Relaxed structures: P213 FeSi(100) on I-42m Zr3GeO8(101)

3 cells of FeSi(100) on 2 of Zr3GeO8(101), with [011] along [11-1]; the film is strained by +4.7% and −4.5% in the plane and +0.3% along its normal. The learned potential PET-MAD placed the film on the substrate, for up to three pairs of terminations. DFT then relaxed up to 6 Å on each side of the interface, with the rest of the substrate held and the rest of the film rigid, and the same atoms of each slab alone.

The interface (66 Fe, 8 Ge, 64 O, 66 Si and 24 Zr atoms), relaxed in r2SCAN+rVV10:
228
Lattice="-2.5044 5.7962 0 -7.5133 -5.7962 0 0 0 56" pbc="T T F"
O -9.013 -0.869 6.999
O -4.004 -0.869 6.999
Zr -7.682 0.657 7.586
Zr -2.673 0.657 7.586
O -5.968 1.69 7.556
O -0.959 1.69 7.556
O -5.909 -3.159 7.77
O -3.405 2.637 7.77
Ge -4.996 -1.688 8.203
Ge -2.491 4.108 8.203
O -6.359 -0.617 8.717
O -1.35 -0.617 8.717
Zr -7.626 -3.873 9.337
O -8.642 0.505 9.274
O -3.633 0.505 9.274
Zr -5.121 1.923 9.337
O -8.938 -2.076 9.608
O -3.929 -2.076 9.608
O -6.524 -2.57 10.496
O -4.02 3.226 10.496
Zr -7.524 -0.675 10.719
Zr -2.515 -0.675 10.719
O -6.457 1.243 10.741
O -1.448 1.243 10.741
O -8.793 0.784 11.728
O -3.784 0.784 11.728
Zr -5.043 -3.097 11.806
Zr -2.538 2.7 11.806
O -8.499 -1.77 12.283
O -3.49 -1.77 12.283
O -6.078 -0.921 12.375
O -3.573 4.875 12.375
Ge -7.513 -5.411 12.934
Ge -5.009 0.386 12.934
O -6.078 1.693 13.494
O -1.069 1.692 13.494
O -5.994 -3.256 13.586
O -3.49 2.541 13.586
Zr -7.513 -1.971 14.064
Zr -5.009 3.825 14.064
O -8.949 0.002 14.303
O -3.94 0.002 14.303
O -6.528 -0.457 15.022
O -1.519 -0.457 15.022
Zr -7.513 1.468 15.193
Zr -2.504 1.468 15.193
O -4.023 -2.404 15.364
O -1.519 3.392 15.364
O -6.444 -2.863 16.083
O -3.94 2.933 16.083
Zr -5.009 -0.889 16.322
Zr -2.504 4.907 16.322
O -8.499 0.395 16.8
O -3.49 0.395 16.8
O -6.078 1.243 16.892
O -1.069 1.243 16.892
Ge -7.513 -3.246 17.451
Ge -5.009 2.55 17.451
O -8.582 -1.94 18.011
O -3.573 -1.94 18.011
O -5.994 -1.091 18.103
O -3.49 4.705 18.103
Zr -7.513 0.193 18.581
Zr -2.504 0.193 18.581
O -6.444 -3.629 18.82
O -3.94 2.167 18.82
O -1.507 1.693 19.537
O -6.527 1.721 19.564
Zr -5.005 -2.162 19.707
Zr -2.505 3.618 19.69
O -9.056 -0.254 19.811
O -4.031 -0.22 19.899
O -6.434 -0.705 20.574
O -1.434 -0.668 20.61
Zr -7.52 -4.572 20.889
Zr -5.032 1.284 20.856
O -3.506 2.535 21.268
O -5.994 -3.256 21.354
O -8.576 -2.499 21.428
O -3.594 -2.312 21.47
Ge -7.451 -1.22 21.91
Ge -2.449 -1.071 22.013
O -8.648 -0.005 22.304
O -3.485 0.276 22.608
O -5.955 1.202 22.727
O -0.892 1.103 22.79
Zr -2.549 2.346 23.085
Zr -4.988 -3.239 23.167
O -3.761 4.255 23.204
O -6.349 -1.462 23.264
Zr -9.76 -0.256 24.046
O -3.996 -1.774 24.224
Zr -4.999 -0.005 24.179
O -8.264 1.272 24.445
O -1.622 3.569 24.356
O -3.948 1.983 24.721
Fe -2.295 2.482 26.038
Si -4.789 2.629 26.141
Fe -4.107 -1.493 26.16
Fe -8.321 0.558 26.228
Si -6.537 -1.193 26.34
Si -0.675 0.761 26.383
Si -8.964 -1.467 27.029
Si -3.1 0.359 26.986
Si -4.775 -3.453 27.068
Fe -5.598 0.685 27.138
Fe -3.935 4.51 27.145
Fe -7.319 -3.141 27.214
Fe -3.83 2.123 28.267
Si -3.208 -1.834 28.407
Fe -5.525 -1.709 28.397
Si -7.385 0.104 28.42
Fe -9.713 0.218 28.414
Si -1.546 2.042 28.44
Si -6.457 -3.521 29.281
Fe -2.242 0.106 29.339
Si -4.759 0.339 29.256
Fe -6.394 2.045 29.336
Si -3.119 4.191 29.253
Fe -8.087 -1.804 29.367
Fe -4.024 -1.37 30.562
Si -6.339 -1.25 30.637
Fe -8.199 0.57 30.568
Si -0.502 0.675 30.639
Fe -2.376 2.495 30.551
Si -4.673 2.611 30.634
Si -4.767 -3.425 31.461
Fe -7.323 -3.204 31.541
Si -8.941 -1.493 31.461
Si -3.097 0.439 31.461
Fe -5.653 0.66 31.541
Fe -3.983 4.524 31.541
Si -3.21 -1.83 32.847
Fe -5.52 -1.72 32.755
Si -7.384 0.102 32.847
Fe -9.694 0.212 32.755
Si -1.54 2.034 32.847
Fe -3.85 2.144 32.755
Si -6.451 -3.528 33.665
Fe -8.07 -1.819 33.747
Fe -2.227 0.113 33.747
Si -4.781 0.336 33.665
Fe -6.401 2.045 33.747
Si -3.112 4.2 33.665
Fe -4.032 -1.366 34.961
Fe -8.206 0.566 34.961
Fe -2.362 2.498 34.961
Si -6.342 -1.256 35.052
Si -0.499 0.676 35.052
Si -4.673 2.608 35.052
Si -4.767 -3.425 35.871
Si -8.941 -1.493 35.871
Si -3.097 0.439 35.871
Fe -7.323 -3.204 35.951
Fe -5.653 0.66 35.951
Fe -3.983 4.524 35.951
Fe -5.52 -1.72 37.166
Fe -9.694 0.212 37.166
Fe -3.85 2.144 37.166
Si -3.21 -1.83 37.258
Si -7.384 0.102 37.258
Si -1.54 2.034 37.258
Si -6.451 -3.528 38.076
Si -4.781 0.336 38.076
Si -3.112 4.2 38.076
Fe -8.07 -1.819 38.158
Fe -2.227 0.113 38.158
Fe -6.401 2.045 38.158
Fe -4.032 -1.366 39.371
Fe -8.206 0.566 39.371
Fe -2.362 2.498 39.371
Si -6.342 -1.256 39.463
Si -0.499 0.676 39.463
Si -4.673 2.608 39.463
Si -4.767 -3.425 40.282
Si -8.941 -1.493 40.282
Si -3.097 0.439 40.282
Fe -7.323 -3.204 40.362
Fe -5.653 0.66 40.362
Fe -3.983 4.524 40.362
Fe -5.52 -1.72 41.576
Fe -9.694 0.212 41.576
Fe -3.85 2.144 41.576
Si -3.21 -1.83 41.669
Si -7.384 0.102 41.669
Si -1.54 2.034 41.669
Si -6.451 -3.528 42.487
Si -4.781 0.336 42.487
Si -3.112 4.2 42.487
Fe -8.07 -1.819 42.568
Fe -2.227 0.113 42.568
Fe -6.401 2.045 42.568
Fe -4.032 -1.366 43.782
Fe -8.206 0.566 43.782
Fe -2.362 2.498 43.782
Si -6.342 -1.256 43.874
Si -0.499 0.676 43.874
Si -4.673 2.608 43.874
Si -4.771 -3.425 44.686
Si -8.945 -1.493 44.686
Si -3.102 0.44 44.686
Fe -7.317 -3.206 44.772
Fe -5.648 0.658 44.772
Fe -3.978 4.522 44.772
Fe -5.527 -1.71 45.969
Fe -9.701 0.223 45.969
Fe -3.858 2.155 45.969
Si -3.224 -1.824 46.053
Si -7.398 0.109 46.053
Si -1.554 2.041 46.053
Si -6.439 -3.518 46.922
Fe -8.098 -1.812 46.93
Fe -2.254 0.12 46.93
Si -4.769 0.347 46.922
Fe -6.428 2.052 46.93
Si -3.099 4.211 46.922
Fe -4.03 -1.424 48.164
Fe -8.204 0.508 48.164
Fe -2.361 2.44 48.164
Si -6.359 -1.202 48.278
Si -0.515 0.73 48.278
Si -4.689 2.662 48.278
Si -4.816 -3.431 49.071
Fe -7.25 -3.123 49.053
Si -8.99 -1.499 49.071
Si -3.147 0.433 49.071
Fe -5.58 0.741 49.053
Fe -3.911 4.605 49.053

The strained slab of P213 FeSi(100) alone (66 Fe and 66 Si atoms), relaxed in r2SCAN+rVV10:
132
Lattice="-2.5044 5.7962 0 -7.5133 -5.7962 0 0 0 35.84" pbc="T T F"
Fe -4.088 -1.44 6.508
Si -6.5 -1.155 6.507
Fe -8.262 0.493 6.508
Si -0.656 0.777 6.508
Fe -2.418 2.425 6.508
Si -4.83 2.709 6.507
Si -4.792 -3.45 7.28
Si -8.966 -1.518 7.28
Si -3.122 0.414 7.28
Fe -7.287 -3.161 7.409
Fe -5.617 0.703 7.409
Fe -3.948 4.567 7.409
Fe -7.218 -5.569 8.622
Fe -5.549 -1.705 8.622
Fe -3.879 2.159 8.622
Si -3.218 -1.833 8.659
Si -7.392 0.099 8.659
Si -1.548 2.031 8.659
Si -6.47 -3.518 9.514
Si -4.8 0.346 9.514
Si -3.131 4.211 9.514
Fe -8.101 -1.808 9.596
Fe -2.258 0.124 9.596
Fe -6.432 2.056 9.597
Fe -4.048 -1.359 10.809
Fe -8.222 0.573 10.809
Fe -2.379 2.505 10.809
Si -6.362 -1.243 10.879
Si -0.518 0.689 10.879
Si -4.692 2.621 10.879
Si -4.783 -3.416 11.708
Si -8.957 -1.484 11.708
Si -3.114 0.448 11.708
Fe -7.339 -3.195 11.788
Fe -5.67 0.669 11.788
Fe -4 4.533 11.788
Fe -5.536 -1.711 13.002
Fe -9.71 0.221 13.002
Fe -3.867 2.153 13.002
Si -3.227 -1.821 13.094
Si -7.401 0.111 13.094
Si -1.557 2.043 13.094
Si -6.467 -3.519 13.913
Si -4.798 0.345 13.913
Si -3.128 4.209 13.913
Fe -8.087 -1.81 13.994
Fe -2.243 0.122 13.994
Fe -6.417 2.054 13.994
Fe -4.048 -1.357 15.208
Fe -8.222 0.575 15.208
Fe -2.379 2.507 15.208
Si -6.359 -1.247 15.3
Si -0.515 0.685 15.3
Si -4.689 2.617 15.3
Si -4.783 -3.416 16.119
Si -8.957 -1.484 16.119
Si -3.114 0.448 16.119
Fe -7.339 -3.195 16.198
Fe -5.67 0.669 16.198
Fe -4 4.533 16.198
Fe -5.536 -1.711 17.413
Fe -9.71 0.221 17.413
Fe -3.867 2.153 17.413
Si -3.227 -1.821 17.505
Si -7.401 0.111 17.505
Si -1.557 2.043 17.505
Si -6.467 -3.519 18.323
Si -4.798 0.345 18.323
Si -3.128 4.209 18.323
Fe -8.087 -1.81 18.405
Fe -2.243 0.122 18.405
Fe -6.417 2.054 18.405
Fe -4.048 -1.357 19.619
Fe -8.222 0.575 19.619
Fe -2.379 2.507 19.619
Si -6.359 -1.247 19.71
Si -0.515 0.685 19.71
Si -4.689 2.617 19.71
Si -4.783 -3.416 20.529
Si -8.957 -1.484 20.529
Si -3.114 0.448 20.529
Fe -7.339 -3.195 20.609
Fe -5.67 0.669 20.609
Fe -4 4.533 20.609
Fe -5.536 -1.711 21.823
Fe -9.71 0.221 21.823
Fe -3.867 2.153 21.823
Si -3.227 -1.821 21.916
Si -7.401 0.111 21.916
Si -1.557 2.043 21.916
Si -6.467 -3.519 22.734
Si -4.798 0.345 22.734
Si -3.128 4.209 22.734
Fe -8.087 -1.81 22.816
Fe -2.243 0.122 22.816
Fe -6.417 2.054 22.816
Fe -4.048 -1.357 24.029
Fe -8.222 0.575 24.029
Fe -2.379 2.507 24.029
Si -6.359 -1.247 24.121
Si -0.515 0.685 24.121
Si -4.689 2.617 24.121
Si -4.788 -3.416 24.934
Si -8.962 -1.484 24.934
Si -3.118 0.449 24.934
Fe -7.333 -3.197 25.019
Fe -5.664 0.667 25.019
Fe -3.994 4.532 25.019
Fe -7.213 -5.564 26.217
Fe -5.544 -1.7 26.217
Fe -3.874 2.164 26.217
Si -3.24 -1.814 26.3
Si -7.414 0.118 26.3
Si -1.571 2.05 26.3
Si -6.455 -3.508 27.169
Fe -8.114 -1.803 27.177
Fe -2.271 0.129 27.177
Si -4.785 0.356 27.169
Fe -6.445 2.061 27.177
Si -3.116 4.22 27.169
Fe -4.047 -1.415 28.411
Fe -8.221 0.517 28.411
Fe -2.377 2.449 28.411
Si -6.375 -1.193 28.525
Si -0.531 0.74 28.525
Si -4.705 2.672 28.525
Si -4.832 -3.421 29.318
Fe -7.267 -3.114 29.3
Si -9.007 -1.489 29.318
Si -3.163 0.443 29.318
Fe -5.597 0.75 29.3
Fe -3.927 4.614 29.3

The interface (66 Fe, 8 Ge, 64 O, 66 Si and 24 Zr atoms), relaxed in r2SCAN+rVV10:
228
Lattice="-2.5044 5.7962 0 -7.5133 -5.7962 0 0 0 56" pbc="T T F"
O -6.452 -3.133 6.866
O -3.948 2.664 6.866
Ge -5.454 -2.103 7.804
Ge -2.949 3.693 7.804
O -5.932 -0.425 7.989
O -0.923 -0.425 7.989
O -8.427 0.328 8.072
O -3.419 0.328 8.072
Zr -7.422 -4.327 8.406
O -8.853 -2.368 8.426
O -3.844 -2.368 8.426
Zr -4.917 1.469 8.406
O -6.398 -2.605 9.376
O -3.894 3.191 9.376
Zr -7.533 -0.625 9.535
Zr -2.524 -0.625 9.535
O -6.496 1.213 9.832
O -1.487 1.213 9.832
O -8.97 0.801 10.508
O -3.962 0.801 10.508
Zr -4.951 -3.103 10.805
Zr -2.447 2.693 10.805
O -8.459 -1.792 11.15
O -3.451 -1.792 11.15
O -6.064 -0.944 11.35
O -3.559 4.852 11.35
Ge -7.527 -5.424 11.869
Ge -5.022 0.372 11.869
O -6.078 1.693 12.433
O -1.069 1.692 12.433
O -5.994 -3.256 12.526
O -3.49 2.541 12.526
Zr -7.513 -1.971 13.003
Zr -5.009 3.825 13.003
O -8.949 0.002 13.243
O -3.94 0.002 13.243
O -6.528 -0.457 13.962
O -1.519 -0.457 13.962
Zr -7.513 1.468 14.133
Zr -2.504 1.468 14.133
O -4.023 -2.404 14.303
O -1.519 3.392 14.303
O -6.444 -2.863 15.022
O -3.94 2.933 15.022
Zr -5.009 -0.889 15.262
Zr -2.504 4.907 15.262
O -8.499 0.395 15.739
O -3.49 0.395 15.739
O -6.078 1.243 15.832
O -1.069 1.243 15.832
Ge -7.513 -3.246 16.391
Ge -5.009 2.55 16.391
O -8.582 -1.94 16.95
O -3.573 -1.94 16.95
O -5.994 -1.091 17.043
O -3.49 4.705 17.043
Zr -7.513 0.193 17.52
Zr -2.504 0.193 17.52
O -6.444 -3.629 17.76
O -3.94 2.167 17.76
O -6.528 1.707 18.479
O -1.519 1.707 18.479
Zr -5.009 -2.164 18.65
Zr -2.504 3.632 18.65
O -9.032 -0.24 18.82
O -4.023 -0.24 18.82
O -6.433 -0.665 19.56
O -1.419 -0.682 19.559
Zr -7.529 -4.549 19.822
Zr -4.982 1.285 19.791
O -6.061 -3.178 20.244
O -3.541 -2.436 20.277
O -3.434 2.538 20.268
O -8.604 -2.328 20.426
Ge -2.546 -1.102 20.862
Ge -7.542 -0.984 20.901
O -3.69 0.129 21.359
O -8.607 0.326 21.388
O -5.996 1.132 21.605
O -1.061 1.115 21.672
Zr -5.102 -3.464 22
Zr -2.425 2.597 22.077
O -3.974 4.237 22.204
O -6.522 -1.427 22.303
O -4.093 -1.936 22.982
Zr -5.007 0.035 23.101
O -9.096 -1.643 23.198
O -6.378 -3.901 23.434
Zr -0.336 0.135 23.423
O -3.719 1.735 23.37
Zr -5.042 3.163 24.04
Zr -7.449 -2.315 24.227
O -6.135 1.313 24.255
O -1.138 1.821 24.323
O -1.625 -0.889 24.617
O -5.689 -1.113 24.853
Fe -6.622 0.293 26.009
Si -4.657 -1.569 26.22
Fe -8.374 -3.657 26.291
Fe -2.335 -1.676 26.321
Si -8.951 0.453 26.324
Si -3.2 2.383 26.449
Si -7.334 -1.813 27.107
Si -5.654 2.07 27.076
Fe -5.608 -3.426 27.234
Si -1.401 0.142 27.184
Fe -3.954 0.38 27.265
Fe -2.268 4.257 27.286
Si -5.714 -0.213 28.444
Fe -8.007 -0.07 28.409
Si -7.373 -4.05 28.492
Fe -3.856 -1.999 28.455
Fe -2.188 1.862 28.508
Si -4.042 3.669 28.535
Si -7.283 1.981 29.336
Fe -6.407 -2.103 29.431
Si -8.941 -1.871 29.365
Si -3.122 0.049 29.364
Fe -4.757 1.753 29.438
Fe -0.55 -0.164 29.452
Fe -6.535 0.273 30.634
Fe -8.197 -3.584 30.653
Fe -2.359 -1.654 30.653
Si -4.676 -1.536 30.722
Si -8.833 0.394 30.724
Si -3.008 2.323 30.727
Fe -5.65 -3.49 31.63
Si -7.268 -1.779 31.551
Si -1.425 0.153 31.551
Fe -3.981 0.374 31.63
Si -5.599 2.085 31.551
Fe -2.311 4.238 31.63
Fe -3.847 -2.007 32.845
Fe -8.021 -0.074 32.845
Fe -2.178 1.858 32.845
Si -7.381 -4.048 32.937
Si -5.712 -0.184 32.937
Si -4.042 3.68 32.937
Fe -6.398 -2.106 33.837
Si -8.952 -1.882 33.755
Fe -0.554 -0.174 33.837
Si -3.109 0.05 33.755
Fe -4.728 1.758 33.837
Si -7.283 1.982 33.755
Fe -8.203 -3.584 35.051
Fe -2.359 -1.652 35.051
Si -4.67 -1.543 35.142
Fe -6.534 0.28 35.051
Si -8.844 0.389 35.142
Si -3 2.321 35.142
Fe -5.65 -3.49 36.041
Si -7.268 -1.779 35.961
Si -1.425 0.153 35.961
Fe -3.981 0.374 36.041
Si -5.599 2.085 35.961
Fe -2.311 4.238 36.041
Si -7.381 -4.048 37.348
Fe -3.847 -2.007 37.256
Si -5.712 -0.184 37.348
Fe -8.021 -0.074 37.256
Fe -2.178 1.858 37.256
Si -4.042 3.68 37.348
Fe -6.398 -2.106 38.248
Si -8.952 -1.882 38.166
Fe -0.554 -0.174 38.248
Si -3.109 0.05 38.166
Fe -4.728 1.758 38.248
Si -7.283 1.982 38.166
Fe -8.203 -3.584 39.462
Fe -2.359 -1.652 39.462
Fe -6.534 0.28 39.462
Si -4.67 -1.543 39.553
Si -8.844 0.389 39.553
Si -3 2.321 39.553
Si -7.268 -1.779 40.372
Si -1.425 0.153 40.372
Si -5.599 2.085 40.372
Fe -5.65 -3.49 40.452
Fe -3.981 0.374 40.452
Fe -2.311 4.238 40.452
Fe -3.847 -2.007 41.666
Fe -8.021 -0.074 41.666
Fe -2.178 1.858 41.666
Si -7.381 -4.048 41.758
Si -5.712 -0.184 41.758
Si -4.042 3.68 41.758
Si -8.952 -1.882 42.577
Si -3.109 0.05 42.577
Si -7.283 1.982 42.577
Fe -6.398 -2.106 42.658
Fe -0.554 -0.174 42.658
Fe -4.728 1.758 42.658
Fe -8.203 -3.584 43.872
Fe -2.359 -1.652 43.872
Fe -6.534 0.28 43.872
Si -4.67 -1.543 43.964
Si -8.844 0.389 43.964
Si -3 2.321 43.964
Si -7.273 -1.779 44.776
Si -1.429 0.153 44.776
Si -5.603 2.085 44.776
Fe -5.645 -3.492 44.862
Fe -3.975 0.372 44.862
Fe -2.305 4.236 44.862
Si -7.395 -4.042 46.143
Fe -3.855 -1.996 46.059
Si -5.725 -0.178 46.143
Fe -8.029 -0.064 46.059
Fe -2.185 1.868 46.059
Si -4.056 3.686 46.143
Fe -6.425 -2.098 47.02
Si -8.94 -1.872 47.012
Fe -0.582 -0.166 47.02
Si -3.096 0.06 47.012
Fe -4.756 1.766 47.02
Si -7.27 1.992 47.012
Fe -8.201 -3.642 48.254
Fe -2.358 -1.71 48.254
Fe -6.532 0.222 48.254
Si -4.686 -1.488 48.368
Si -8.86 0.444 48.368
Si -3.016 2.376 48.368
Fe -5.578 -3.409 49.143
Fe -3.908 0.455 49.143
Fe -2.238 4.319 49.143
Si -7.318 -1.785 49.161
Si -1.474 0.147 49.161
Si -5.648 2.079 49.161

The interface (66 Fe, 8 Ge, 64 O, 66 Si and 24 Zr atoms), relaxed in r2SCAN+rVV10:
228
Lattice="-2.5044 5.7962 0 -7.5133 -5.7962 0 0 0 56" pbc="T T F"
O -6.049 -4.272 6.987
O -3.545 1.524 6.987
O -6.565 -0.954 7.32
O -1.557 -0.954 7.32
Zr -7.223 -2.787 7.651
Zr -4.718 3.009 7.651
O -8.833 -1.387 8.323
O -3.824 -1.387 8.323
Zr -7.557 0.457 8.354
Zr -2.548 0.457 8.354
O -5.943 1.756 8.817
O -0.934 1.756 8.817
O -6.079 -2.951 9.278
O -3.574 2.845 9.278
Ge -4.907 -1.658 9.677
Ge -2.403 4.138 9.677
O -6.035 -0.433 10.234
O -1.026 -0.433 10.234
O -8.491 0.383 10.244
O -3.483 0.383 10.244
Zr -7.524 -4.151 10.756
Zr -5.02 1.646 10.756
O -8.901 -2.191 11.008
O -3.892 -2.191 11.008
O -6.55 -2.633 11.784
O -4.046 3.163 11.784
Zr -7.498 -0.692 11.911
Zr -2.49 -0.692 11.911
O -6.53 1.228 12.063
O -1.521 1.228 12.063
O -8.949 0.769 12.788
O -3.94 0.769 12.788
Zr -5.009 -3.054 13.028
Zr -2.504 2.743 13.028
O -8.499 -1.77 13.505
O -3.49 -1.77 13.505
O -6.078 -0.921 13.598
O -3.573 4.875 13.598
Ge -7.513 -5.411 14.157
Ge -5.009 0.386 14.157
O -6.078 1.693 14.716
O -1.069 1.692 14.716
O -5.994 -3.256 14.809
O -3.49 2.541 14.809
Zr -7.513 -1.971 15.286
Zr -5.009 3.825 15.286
O -8.949 0.002 15.526
O -3.94 0.002 15.526
O -6.528 -0.457 16.245
O -1.519 -0.457 16.245
Zr -7.513 1.468 16.416
Zr -2.504 1.468 16.416
O -4.023 -2.404 16.586
O -1.519 3.392 16.586
O -6.444 -2.863 17.305
O -3.94 2.933 17.305
Zr -5.009 -0.889 17.545
Zr -2.504 4.907 17.545
O -8.499 0.395 18.023
O -3.49 0.395 18.023
O -6.078 1.243 18.115
O -1.069 1.243 18.115
Ge -7.513 -3.246 18.674
Ge -5.009 2.55 18.674
O -3.583 -1.956 19.228
O -8.589 -1.965 19.26
O -6.032 -1.055 19.327
O -3.491 4.729 19.343
Zr -2.496 0.243 19.811
Zr -7.545 0.258 19.829
O -6.319 -3.652 19.895
O -3.88 2.164 19.987
Zr -5.065 -2.152 20.872
O -6.515 1.732 20.872
O -1.479 1.724 20.891
Zr -2.525 3.624 20.94
O -4.041 -0.235 21.047
O -9.044 -0.264 21.148
O -6.44 -0.673 21.886
O -1.453 -0.705 21.851
Zr -5.008 1.161 22.16
Zr -7.582 -4.698 22.28
O -6.241 -3.198 22.354
O -3.659 2.624 22.485
O -3.817 -2.222 22.745
O -8.829 -2.284 22.912
Ge -7.538 -1.094 23.228
Ge -2.496 -1.122 23.222
O -3.464 0.315 23.6
O -8.308 0.44 23.652
Zr -5.055 -3.408 24.025
O -0.966 1.054 24.121
O -5.695 1.492 24.13
Zr -2.644 2.21 24.24
O -6.394 -1.703 24.428
O -3.976 4.164 24.565
Fe -1.31 -0.062 25.942
Fe -5.481 1.7 26.044
Fe -6.9 -2.158 26.18
Si -3.595 0.071 26.267
Si -1.703 3.9 26.356
Si -5.262 -3.84 26.576
Si -4.445 3.609 26.937
Si -7.742 -4.158 27.026
Si -6.044 -0.267 27.093
Fe -2.744 1.997 27.095
Fe -4.332 -1.897 27.188
Fe -8.523 -0.012 27.241
Fe -2.576 -0.441 28.341
Fe -8.415 -2.434 28.411
Si -4.45 1.363 28.42
Si -2.808 5.206 28.382
Si -6.115 -2.487 28.482
Fe -6.732 1.462 28.467
Si -3.486 -2.255 29.284
Si -7.698 -0.349 29.311
Si -1.859 1.587 29.264
Fe -3.478 3.305 29.346
Fe -6.819 -4.429 29.376
Fe -5.127 -0.556 29.371
Fe -6.929 -2.045 30.597
Fe -1.094 -0.115 30.565
Fe -5.251 1.823 30.591
Si -5.067 -3.863 30.663
Si -3.398 0.008 30.656
Si -1.738 3.864 30.651
Si -7.668 -4.1 31.482
Si -5.998 -0.236 31.482
Si -4.329 3.628 31.482
Fe -4.38 -1.947 31.562
Fe -8.554 -0.015 31.562
Fe -2.71 1.917 31.562
Fe -8.421 -2.395 32.776
Fe -2.577 -0.463 32.776
Fe -6.751 1.469 32.776
Si -6.111 -2.505 32.868
Si -4.441 1.359 32.868
Si -2.772 5.223 32.868
Si -3.508 -2.271 33.687
Si -7.682 -0.339 33.687
Si -1.839 1.593 33.687
Fe -6.797 -4.427 33.768
Fe -5.128 -0.562 33.768
Fe -3.458 3.302 33.768
Fe -6.933 -2.041 34.982
Fe -1.089 -0.109 34.982
Fe -5.263 1.823 34.982
Si -5.069 -3.863 35.074
Si -3.399 0.001 35.074
Si -1.73 3.865 35.074
Si -7.668 -4.1 35.893
Si -5.998 -0.236 35.893
Si -4.329 3.628 35.893
Fe -4.38 -1.947 35.972
Fe -8.554 -0.015 35.972
Fe -2.71 1.917 35.972
Fe -8.421 -2.395 37.187
Fe -2.577 -0.463 37.187
Fe -6.751 1.469 37.187
Si -6.111 -2.505 37.279
Si -4.441 1.359 37.279
Si -2.772 5.223 37.279
Si -3.508 -2.271 38.097
Si -7.682 -0.339 38.097
Si -1.839 1.593 38.097
Fe -6.797 -4.427 38.179
Fe -5.128 -0.562 38.179
Fe -3.458 3.302 38.179
Fe -6.933 -2.041 39.393
Fe -1.089 -0.109 39.393
Fe -5.263 1.823 39.393
Si -5.069 -3.863 39.484
Si -3.399 0.001 39.484
Si -1.73 3.865 39.484
Si -7.668 -4.1 40.303
Si -5.998 -0.236 40.303
Si -4.329 3.628 40.303
Fe -4.38 -1.947 40.383
Fe -8.554 -0.015 40.383
Fe -2.71 1.917 40.383
Fe -8.421 -2.395 41.597
Fe -2.577 -0.463 41.597
Fe -6.751 1.469 41.597
Si -6.111 -2.505 41.69
Si -4.441 1.359 41.69
Si -2.772 5.223 41.69
Si -3.508 -2.271 42.508
Si -7.682 -0.339 42.508
Si -1.839 1.593 42.508
Fe -6.797 -4.427 42.59
Fe -5.128 -0.562 42.59
Fe -3.458 3.302 42.59
Fe -6.933 -2.041 43.803
Fe -1.089 -0.109 43.803
Fe -5.263 1.823 43.803
Si -5.069 -3.863 43.895
Si -3.399 0.001 43.895
Si -1.73 3.865 43.895
Si -7.672 -4.1 44.708
Si -6.003 -0.236 44.708
Si -4.333 3.629 44.708
Fe -4.374 -1.949 44.793
Fe -8.548 -0.017 44.793
Fe -2.705 1.915 44.793
Fe -8.428 -2.385 45.991
Fe -2.584 -0.452 45.991
Fe -6.758 1.48 45.991
Si -6.125 -2.498 46.074
Si -4.455 1.366 46.074
Si -2.785 5.23 46.074
Si -3.496 -2.26 46.944
Si -7.67 -0.328 46.944
Si -1.826 1.604 46.944
Fe -6.825 -4.419 46.951
Fe -5.155 -0.555 46.951
Fe -3.485 3.309 46.951
Fe -6.931 -2.099 48.185
Fe -1.087 -0.167 48.185
Fe -5.261 1.765 48.185
Si -5.085 -3.809 48.299
Si -3.416 0.055 48.299
Si -1.746 3.92 48.299
Si -7.717 -4.106 49.092
Fe -4.307 -1.866 49.075
Si -6.047 -0.241 49.092
Fe -8.481 0.066 49.075
Fe -2.638 1.998 49.075
Si -4.378 3.623 49.092
